Relaxed structures: amorphous Hf65Sc35 oxynitride with 50% N

A learned potential made each cell by melting and quenching, and DFT then relaxed it at 0 K.

A cell of the glass, with its volume free (Hf27N30O30Sc14), relaxed in r2SCAN+rVV10:
101
Lattice="10.9103 0 0 0 10.9103 0 0 0 10.9103" pbc="T T T"
O 6.949 7.923 0.124
Hf 2.282 5.685 0.355
Hf 4.351 2.801 0.492
N 3.104 1.253 0.65
Hf 7.526 1.119 0.839
Sc 5.899 9.443 0.803
Hf 10.528 9.275 1.042
N 6.487 5.165 1.222
N 1.684 9.332 1.22
Hf 10.337 3.941 1.29
Hf 8.009 6.728 1.449
O 3.354 7.069 1.537
N 3.551 4.378 1.569
N 5.98 2.216 1.724
O 8.822 2.531 1.729
Hf 1.467 0.706 1.789
N 0.881 5.283 1.996
N 9.737 7.774 2.056
N 7.162 10.597 2.19
N 0.586 2.522 2.264
Hf 4.865 5.81 2.274
O 4.489 9.889 2.306
O 9.057 5.122 2.465
N 10.475 10.741 2.481
Sc 7.209 3.806 2.676
Hf 2.929 8.652 2.688
O 6.737 7.392 2.901
Sc 2.102 3.893 2.977
Hf 5.312 0.654 3.05
Hf 10.813 6.526 3.313
Hf 9.823 1.643 3.432
O 2.158 10.722 3.569
N 5.702 4.73 3.794
O 1.378 7.971 3.933
O 3.826 2.182 3.966
O 4.296 7.375 4.015
Sc 7.796 9.671 4.006
O 8.24 2.805 4.279
Hf 0.144 9.724 4.289
N 6.219 0.036 4.732
N 2.686 4.928 4.696
O 9.654 8.308 4.72
N 9.253 0.136 4.805
Hf 6.302 6.599 4.762
Sc 2.38 1.202 5.098
N 0.171 2.47 5.077
Hf 4.413 3.854 5.19
N 10.575 5.633 5.165
O 6.902 8.425 5.507
Hf 9.46 3.936 5.58
N 7.863 5.476 5.596
Hf 3.272 6.729 5.739
Sc 7.237 1.526 5.812
N 1.063 10.535 5.967
Hf 9.351 6.981 6.212
O 3.826 0.374 6.269
Sc 1.422 4.274 6.322
N 4.977 5.755 6.285
Hf 10.333 0.868 6.484
O 5.98 3.111 6.451
Hf 5.626 9.786 6.489
O 8.8 2.312 6.842
N 3.206 3.181 6.961
N 3.817 8.555 7.122
Hf 6.765 4.949 7.314
N 2.182 5.9 7.289
N 6.259 0.624 7.431
Hf 2.483 10.179 7.414
O 10.377 4.247 7.462
O 9.215 10.518 7.698
Hf 4.633 1.886 7.868
O 8.164 6.415 7.909
N 10.452 7.228 7.92
N 0.298 1.488 8.279
N 6.554 8.905 8.281
Hf 3.706 4.881 8.54
Hf 1.457 7.314 8.672
O 3.134 0.714 8.82
Sc 9.455 2.58 8.808
O 7.987 4.043 8.792
Sc 7.45 10.764 8.826
N 5.665 5.862 8.886
Hf 4.86 7.826 8.916
Hf 9.882 5.514 8.997
N 1.463 9.371 8.991
Sc 10.579 10.541 9.184
Sc 8.083 7.887 9.323
N 5.076 3.188 9.451
Sc 1.612 2.062 9.703
N 3.216 6.59 9.667
O 8.678 1.175 9.986
O 2.49 3.952 10.015
O 10.486 3.688 10.226
Sc 6.647 4.665 10.18
O 0.572 6.226 10.166
O 9.339 9.293 10.279
O 4.367 9.074 10.404
O 6.314 0.088 10.525
O 8.611 6.031 10.507
Sc 2.747 10.19 10.491
O 0.659 0.5 10.787

A cell of the glass, with its volume free (Hf27N30O30Sc14), relaxed in r2SCAN+rVV10:
101
Lattice="10.8762 0 0 0 10.8762 0 0 0 10.8762" pbc="T T T"
Hf 8.845 10.416 0.044
Hf 3.37 6.392 0.135
O 10.213 1.129 0.245
O 7.676 1.354 0.157
O 2.787 1.546 0.177
O 0.527 3.622 0.155
Sc 5.844 0.467 0.381
Hf 0.014 7.992 0.664
N 7.049 9.628 0.767
N 8.11 3.968 0.941
O 5.257 7.132 0.91
Hf 2.364 10.557 1.028
Hf 6.703 5.464 1.077
Hf 4.077 2.988 1.174
Hf 9.465 2.592 1.506
O 4.192 9.915 1.546
O 1.566 8.786 1.612
N 9.719 9.397 1.629
Hf 1.107 4.856 1.683
O 10.724 6.497 2.022
O 7.965 6.718 1.983
N 5.289 1.563 2.058
N 5.39 4.313 2.142
O 1.091 0.684 2.231
N 2.916 6.424 2.256
N 2.628 3.655 2.475
Sc 7.896 8.689 2.55
Hf 4.611 8.087 2.757
N 8.478 1.695 3.048
N 10.651 3.751 2.976
Hf 6.511 2.817 3.295
Sc 9.271 5.736 3.326
Sc 10.506 10.514 3.34
Hf 4.797 0.132 3.425
Hf 1.604 2.166 3.618
N 6.115 9.33 3.646
Hf 3.832 4.949 3.727
O 5.32 6.493 3.725
Sc 1.733 7.617 3.655
N 3.09 0.87 4.203
O 7.933 4.262 4.226
N 3.448 8.851 4.25
O 8.922 9.559 4.162
O 0.679 9.2 4.47
O 0.033 6.494 4.596
O 8.197 6.948 4.583
Hf 9.517 2.643 4.659
N 5.834 1.322 4.768
N 0.177 1.319 4.892
N 5.329 3.917 4.941
Sc 7.531 10.797 4.925
O 2.67 6.2 5.048
Hf 6.575 5.786 5.161
N 2.315 3.433 5.28
Sc 9.864 8.208 5.433
Hf 3.978 2.153 5.639
Hf 1.011 5.035 5.647
Sc 5.318 8.764 5.647
Sc 2.331 10.099 5.569
N 8.247 1.603 5.948
N 10.288 3.901 6.296
N 5.223 6.923 6.458
Hf 6.778 2.945 6.569
N 6.954 9.653 6.586
O 2.638 1.041 6.817
Sc 1.024 2.113 6.802
N 9.772 9.761 6.944
O 4.304 9.983 6.91
N 7.082 4.991 7.036
Sc 3.1 6.815 7.065
O 9.233 7.028 7.101
N 1.982 8.703 7.284
N 5.129 2.175 7.503
Hf 9.08 5.02 7.53
O 1.402 5.684 7.498
Hf 9.077 0.916 7.691
Sc 5.845 0.083 7.816
Hf 8.243 8.713 7.907
O 4.057 4.986 8.055
N 0.113 0.991 8.322
N 8.125 2.821 8.317
Hf 5.833 6.124 8.258
Sc 0.374 9.681 8.302
O 1.872 3.118 8.659
Hf 3.358 9.407 8.69
Hf 3.911 3.223 8.855
O 7.957 10.594 8.932
N 7.058 7.532 9.151
O 9.882 5.147 9.297
N 4.042 7.563 9.321
Hf 0.913 4.926 9.372
N 5.054 10.301 9.577
O 9.978 8.914 9.817
Sc 0.937 1.747 10.048
O 6.228 4.926 10.018
O 1.858 10.108 9.977
Hf 7.23 3.088 10.092
O 5.255 2.438 10.281
Hf 5.859 8.52 10.361
O 3.389 4.433 10.611
N 1.351 6.4 10.673

A cell of the glass, with its volume free (Hf25N29O29Sc15), relaxed in r2SCAN+rVV10:
98
Lattice="10.7677 0 0 0 10.7677 0 0 0 10.7677" pbc="T T T"
Hf 3.563 4.698 0.242
O 1.362 6.981 0.244
Hf 5.831 2.504 0.338
N 4.498 6.493 0.271
N 7.688 3.688 0.44
O 10.048 9.24 0.443
O 2.023 9.577 0.635
O 7.337 6.839 0.793
Hf 8.767 1.86 1.113
Sc 1.054 3.083 1.112
Sc 3.642 0.192 1.388
Sc 8.028 8.787 1.419
Hf 0.516 0.062 1.475
N 4.921 3.928 1.499
Hf 3.151 7.636 1.629
Hf 8.951 4.788 1.685
N 2.065 1.423 1.832
Sc 5.927 5.685 1.935
Sc 0.064 7.761 2.035
N 2.349 4.332 2.096
N 10.08 3.244 2.24
O 5.115 1.499 2.316
N 6.496 9.731 2.265
N 9.355 0.513 2.662
O 10.182 6.015 2.801
N 3.456 9.386 2.843
N 4.681 6.941 2.942
Hf 3.761 3.08 2.998
N 1.78 7.215 3.14
N 9.072 8.331 3.137
O 0.59 9.617 3.118
O 7.604 5.353 3.17
O 7.673 2.517 3.307
Hf 6.822 0.643 3.363
Sc 1.119 5.135 3.629
Hf 5.294 8.835 3.597
Hf 9.831 2.197 4.078
O 5.121 4.275 4.102
Sc 8.798 6.681 4.28
Hf 2.064 8.822 4.298
Hf 9.698 9.799 4.459
O 3.224 2.049 4.78
Sc 7.065 3.91 4.76
N 5.543 10.677 4.783
N 0.325 3.625 4.944
Hf 4.356 6.061 4.857
O 8.07 0.207 5.219
N 2.606 5.057 5.181
O 10.727 0.783 5.303
N 6.028 7.867 5.294
O 8.764 2.956 5.603
O 10.643 6.341 5.593
N 8.054 5.434 5.847
O 3.178 7.824 5.807
N 0.526 9.033 5.812
O 8.527 8.456 6.016
Hf 4.71 1.373 6.108
Hf 2.008 3.183 6.083
Hf 6.66 9.651 6.291
Sc 1.759 6.392 6.45
N 6.354 2.554 6.537
Hf 9.838 4.586 6.493
N 5.076 5.625 6.715
Hf 6.761 6.678 6.825
Sc 8.187 1.664 6.989
Sc 10.038 7.81 7.094
Hf 0.627 10.681 7.167
N 3.798 2.928 7.264
N 4.853 10.567 7.446
O 1.048 4.587 7.48
N 1.522 1.728 7.707
Hf 5.431 3.964 7.766
Sc 3.784 8.814 7.792
O 6.191 8.278 7.984
O 7.51 10.67 8.013
O 9.797 0.87 8.067
O 9.101 3.389 8.17
N 9.787 6.091 8.311
O 2.148 9.803 8.304
O 1.798 7.133 8.398
O 10.355 9.26 8.528
O 6.742 5.75 8.837
Sc 0.06 2.448 8.922
Hf 3.182 2.192 9.07
Hf 0.757 5.612 9.373
Hf 5.837 10.475 9.392
Sc 8.476 4.866 9.451
Hf 8.956 10.482 9.626
N 4.744 3.579 9.674
Sc 1.192 8.701 9.759
O 4.592 8.881 9.777
N 1.816 3.653 9.953
Hf 6.085 7.372 9.973
O 7.388 9.071 10.153
N 4.448 0.965 10.305
N 7.397 0.919 10.601
N 10.362 1.281 10.699
O 10.104 5.032 10.76

A cell of the glass, with its volume free (Hf27N30O30Sc14), relaxed in r2SCAN+rVV10:
101
Lattice="10.9034 0 0 0 10.9034 0 0 0 10.9034" pbc="T T T"
N 7.149 2.597 0.257
O 0.933 7.797 0.326
O 4.05 2.217 0.379
Hf 10.223 8.894 0.56
N 6.053 0.119 0.725
Hf 7.768 6.77 0.655
O 3.921 7.173 0.777
N 3.376 9.8 1.026
N 9.676 1.969 1.079
Hf 3.86 5.176 1.274
O 8.612 10.256 1.426
N 0.403 10.596 1.371
Hf 8.511 3.745 1.483
Sc 5.718 2.069 1.597
N 6.415 8.315 1.629
O 6.941 5.322 1.817
O 9.302 7.574 1.85
Sc 0.803 3.332 2.065
N 2.125 4.844 2.05
O 4.715 3.638 2.449
Hf 2.121 10.569 2.507
Sc 9.875 0.617 2.624
N 10.027 4.63 2.647
Hf 4.522 8.148 2.598
Hf 6.87 10.133 2.608
N 2.165 1.599 3.034
O 7.389 3.07 3.137
N 4.385 6.186 3.298
Hf 10.207 6.571 3.433
N 5.501 0.877 3.489
N 1.157 7.346 3.494
Hf 6.008 4.816 3.558
O 10.634 2.129 3.828
N 3.274 9.427 3.793
Hf 2.423 5.709 3.928
O 8.335 0.056 4.016
Sc 3.761 2.497 3.951
N 5.919 8.992 4.184
O 0.558 10.412 4.38
Sc 9.738 3.757 4.593
O 7.317 5.771 4.726
Hf 6.951 1.829 4.815
O 2.252 3.848 4.792
O 9.037 7.854 4.822
Hf 1.915 8.479 5.019
Hf 4.676 10.477 5.044
Hf 1.242 1.422 5.162
N 5.516 3.473 5.229
N 10.599 5.491 5.24
Sc 9.647 9.72 5.284
Sc 6.841 7.661 5.403
N 3.275 1.291 5.732
N 2.345 6.53 5.937
N 8.27 3.078 5.972
O 0.241 2.902 6.289
N 5.992 0.8 6.357
O 0.384 8.54 6.398
Hf 1.453 4.649 6.606
Hf 6.801 4.803 6.553
N 3.415 9.276 6.567
O 9.177 0.2 6.677
Hf 9.949 6.769 6.655
N 5.498 6.419 6.86
Hf 4.662 2.395 6.991
O 0.923 0.438 7.109
O 6.562 8.877 7.112
Hf 9.451 2.162 7.282
O 8.235 6.104 7.439
O 9.152 8.687 7.406
Hf 4.716 8.213 7.685
Sc 7.328 10.784 7.665
N 2.989 3.786 7.779
Sc 1.737 7.466 7.772
Hf 2.725 10.716 7.944
N 0.398 5.922 8.028
Sc 10.663 9.901 8.076
N 5.963 3.831 8.165
Sc 4.371 5.262 8.391
O 9.581 3.631 8.621
Sc 7.812 7.83 8.607
O 4.088 1.341 8.658
N 8.021 1.547 8.773
O 3.394 7.072 8.874
N 1.508 9.236 8.881
N 4.325 9.59 9.302
Hf 7.61 3.509 9.426
O 7.336 9.838 9.504
Hf 2.805 2.943 9.751
Sc 10.588 4.826 9.794
O 2.126 0.844 9.924
O 9.968 10.664 9.896
O 6.457 7.148 9.958
O 9.056 7.846 10.187
O 3.828 4.641 10.254
Hf 2.691 8.389 10.52
Hf 4.14 0.317 10.644
N 0.952 3.238 10.615
Hf 7.953 0.654 10.691
N 8.676 4.992 10.697
Sc 5.883 8.98 10.672
Hf 0.267 1.131 10.786

A cell of the glass, with its volume free (Hf27N30O30Sc14), relaxed in r2SCAN+rVV10:
101
Lattice="10.9112 0 0 0 10.9112 0 0 0 10.9112" pbc="T T T"
O 4.565 5.582 0.018
Sc 6.491 4.611 0.075
N 5.818 0.753 0.151
O 7.961 8.96 0.315
O 1.968 5.341 0.467
Sc 4.451 2.236 0.597
Sc 1.065 2.386 0.687
O 10.25 6.537 0.71
N 1.783 8.125 0.911
Hf 3.465 7.065 1.231
O 10.394 9.474 1.202
O 8.102 4.681 1.335
N 8.578 1.098 1.376
Hf 6.388 8.028 1.444
Hf 1.457 10.256 1.434
N 6.037 3.171 1.564
O 2.82 2.909 1.791
Sc 8.652 9.979 2.034
N 0.008 3.469 2.098
O 3.305 10.875 2.068
Hf 9.83 5.081 2.193
Sc 0.05 7.876 2.377
Sc 6.61 1.353 2.476
N 0.745 0.897 2.632
N 4.612 8.124 2.619
O 6.428 6.322 2.657
O 6.661 9.868 2.705
Sc 1.966 4.545 2.825
Hf 9.867 1.858 2.908
O 3.35 5.951 2.905
Hf 6.987 4.362 3.153
O 8.969 8.112 3.192
Sc 2.837 1.667 3.414
O 0.382 6.079 3.396
Hf 4.62 10.025 3.367
N 1.151 9.112 3.517
O 9.3 10.73 3.734
N 4.952 1.162 3.822
N 8.902 4.747 4.017
N 7.573 2.368 4.082
Hf 5.02 6.804 4.246
O 5.521 4.783 4.55
N 2.461 3.506 4.575
Hf 0.337 10.629 4.598
O 10.431 1.952 4.898
Hf 8.212 9.001 4.888
O 1.98 0.873 5.04
Sc 2.171 8.088 5.038
Sc 10.18 6.022 5.203
N 4.006 9.315 5.228
Hf 6.211 1.47 5.444
N 6.553 7.672 5.482
Hf 8.947 3.246 5.658
Hf 3.926 4.261 5.746
N 3.497 6.363 5.775
N 6.983 10.489 5.804
Sc 1.132 2.677 6.015
O 9.659 9.989 6.001
O 10.751 4.46 6.251
O 0.745 7.057 6.3
O 9.113 7.586 6.263
N 1.352 9.517 6.273
Sc 2.868 10.73 6.496
Hf 5.596 9.276 6.598
N 5.084 2.742 6.731
N 8.007 4.711 6.778
O 7.623 2.109 6.858
Hf 7.442 6.672 7.216
Hf 10.688 8.769 7.302
Sc 8.826 0.514 7.393
Hf 2.17 6.041 7.403
N 2.148 1.495 7.534
N 10.097 2.399 7.519
N 2.968 4.193 7.715
Hf 6.63 3.685 7.871
N 4.725 10.842 8.03
O 5.918 5.564 8.232
Hf 3.923 1.99 8.306
N 6.395 8.318 8.323
N 10.513 10.653 8.294
Hf 9.909 4.25 8.523
Hf 0.577 1.459 8.811
O 0.623 5.476 8.81
O 8.79 6.075 8.774
N 2.964 6.792 9.154
N 7.981 0.119 9.335
Hf 5.116 7.1 9.448
N 10.451 8.241 9.414
O 7.816 3.482 9.568
O 5.072 3.329 9.668
Hf 5.955 10.11 9.659
Hf 3.118 4.591 9.844
O 10.835 3.127 9.98
O 2.739 2.532 10.104
Hf 9.901 10.126 10.16
Hf 0.975 6.966 10.296
Sc 8.776 7.207 10.358
Hf 7.615 1.643 10.604
N 0.743 0.446 10.7
O 6.847 6.624 10.795
N 4.995 8.553 10.881

A cell of the glass, with its volume free (Hf27N31O30Sc15), relaxed in r2SCAN+rVV10:
103
Lattice="10.8573 0 0 0 10.8573 0 0 0 10.8573" pbc="T T T"
N 7.781 9.112 0.13
O 5.619 4.605 0.209
O 5.911 7.169 0.222
Hf 1.666 6.779 0.417
Sc 9.852 5.097 0.604
O 10.599 0.959 0.655
O 2.088 2.388 0.738
Sc 6.337 2.859 0.962
Hf 0.557 9.86 1.218
N 2.499 10.283 1.162
Hf 3.739 1.121 1.278
O 3.413 7.237 1.294
Sc 7.658 7.413 1.316
Hf 6.431 10.215 1.614
N 8.261 0.406 1.845
O 0.775 5.248 1.754
Hf 4.773 5.861 1.788
N 0.919 8.031 2.091
Hf 1.931 3.691 2.328
O 9.179 6.325 2.322
N 5.673 1.233 2.375
O 7.789 3.579 2.404
N 4.046 3.992 2.429
Sc 9.923 1.504 2.531
O 6.537 6.285 2.726
N 4.9 9.385 2.82
Hf 2.918 8.477 2.989
O 7.471 8.789 3.008
O 0.014 10.598 3.118
O 3.142 1.462 3.294
N 0.566 2.567 3.469
Hf 0.011 6.795 3.531
N 4.16 6.903 3.668
Hf 7.215 2.07 3.768
Hf 8.047 5.264 3.762
Sc 8.992 9.958 3.884
Hf 4.589 0.133 4.072
Hf 5.862 7.914 4.157
N 2.231 4.561 4.311
N 8.872 1.193 4.409
Hf 3.907 3.229 4.506
Sc 1.455 0.611 4.553
N 10.001 5.176 4.671
O 1.637 7.332 4.697
N 2.883 9.924 4.707
O 9.913 8.116 4.761
O 7.506 3.751 5.041
N 5.591 1.707 5.174
Hf 0.668 3.601 5.18
Hf 3.203 6.079 5.344
N 7.333 6.596 5.356
O 5.532 9.63 5.423
N 2.39 2.256 5.765
N 4.799 4.612 5.791
O 8.133 9.976 5.804
O 0.406 0.276 6.322
Sc 9.521 1.308 6.418
N 4.455 7.416 6.388
Sc 8.465 8.127 6.445
Hf 9.04 4.953 6.586
Sc 0.525 7.556 6.554
Hf 3.678 9.303 6.599
Hf 6.614 0.072 6.704
Hf 6.2 3.211 6.671
N 10.189 3.321 6.911
Hf 5.986 6.238 6.947
O 1.95 6.03 7.156
N 7.599 1.786 7.251
O 4.4 0.202 7.425
O 1.869 8.894 7.367
Hf 2.986 1.757 7.591
N 9.96 8.765 7.627
N 10.066 6.254 7.698
N 7.375 4.485 7.912
O 4.725 2.709 8.126
N 7.25 7.425 8.296
Hf 0.301 10.198 8.315
Sc 3.194 6.916 8.593
N 6.976 10.426 8.606
O 2.013 3.114 8.747
Sc 0.704 4.965 8.697
O 4.848 5.63 8.655
O 4.326 8.672 8.726
N 9.99 1.067 8.825
Hf 8.678 2.798 8.838
O 2.049 0.457 9.052
Hf 9.397 7.695 9.323
Sc 5.785 1.136 9.379
Hf 6.226 8.845 9.581
Sc 3.947 4.035 9.707
Sc 6.661 5.715 9.713
O 2.058 8.159 9.905
Hf 0.7 2.056 10.037
N 10.3 3.666 10.032
N 2.491 5.427 9.975
Sc 3.2 9.777 10.063
O 10.774 6.41 10.247
N 10.407 9.446 10.223
N 7.476 1.998 10.297
Hf 8.788 0.086 10.58
O 4.616 2.281 10.713
O 8.357 6.152 10.665
N 5.088 10.496 10.81
